Relaxed point defects in Zr9N11 (P2/m)

Each is one defect in a periodic cell, named by the atoms that it adds and removes. Nearby atoms may have rearranged, and its site needn't be the most stable one. Unless it was free, the lattice is the bulk crystal's, which may come from another functional.

One interstitial He atom (HeN33Zr27), relaxed in r2SCAN with the lattice free:
61
Lattice="8.1832 -3.2212 0.0729 0.0032 -9.6557 -0.0005 8.1769 -6.4404 -10.6728" pbc="T T T"
N 13.516 -17.708 -9.679
N 13.515 -14.49 -9.683
N 13.515 -11.27 -9.679
Zr 14.784 -16.098 -8.853
Zr 14.784 -12.879 -8.852
Zr 14.77 -9.661 -8.819
N 11.114 -16.096 -8.746
N 11.117 -12.88 -8.748
N 11.116 -9.658 -8.747
N 7.984 -11.268 -8.162
N 7.979 -14.489 -8.149
N 7.977 -8.047 -8.148
Zr 12.16 -14.488 -7.742
Zr 12.159 -11.269 -7.739
Zr 12.158 -8.05 -7.738
Zr 9.438 -12.88 -7.446
Zr 9.437 -9.661 -7.449
Zr 9.437 -6.443 -7.43
N 5.509 -12.875 -7.154
N 5.507 -9.659 -7.154
N 5.488 -6.44 -7.131
N 10.526 -14.491 -6.43
N 10.52 -11.272 -6.434
N 10.522 -8.058 -6.426
Zr 6.758 -11.27 -6.065
Zr 6.756 -8.055 -6.059
Zr 6.756 -4.833 -6.062
N 8.143 -12.877 -5.326
N 8.143 -9.659 -5.323
N 8.143 -6.441 -5.32
Zr 9.53 -14.486 -4.584
Zr 9.531 -11.264 -4.587
Zr 9.528 -8.048 -4.581
N 5.765 -11.261 -4.22
N 5.767 -8.046 -4.212
N 5.76 -4.828 -4.216
N 10.798 -12.879 -3.515
N 10.779 -9.66 -3.492
N 10.778 -6.444 -3.493
Zr 6.85 -12.876 -3.216
Zr 6.849 -9.658 -3.197
Zr 6.849 -6.438 -3.2
Zr 4.129 -11.269 -2.908
Zr 4.127 -8.05 -2.907
Zr 4.126 -4.831 -2.904
N 8.309 -11.272 -2.499
N 8.302 -8.051 -2.484
N 8.307 -4.83 -2.497
N 5.17 -9.661 -1.899
N 5.169 -6.439 -1.899
N 5.173 -3.223 -1.9
Zr 1.517 -9.658 -1.827
Zr 1.503 -6.44 -1.794
Zr 1.502 -3.221 -1.793
N 2.771 -8.049 -0.968
N 2.772 -4.829 -0.963
N 2.77 -1.611 -0.967
Zr 4.051 -9.658 0.014
Zr 4.055 -6.439 0.013
Zr 4.058 -3.22 0.013
He 8.145 -3.222 0.05
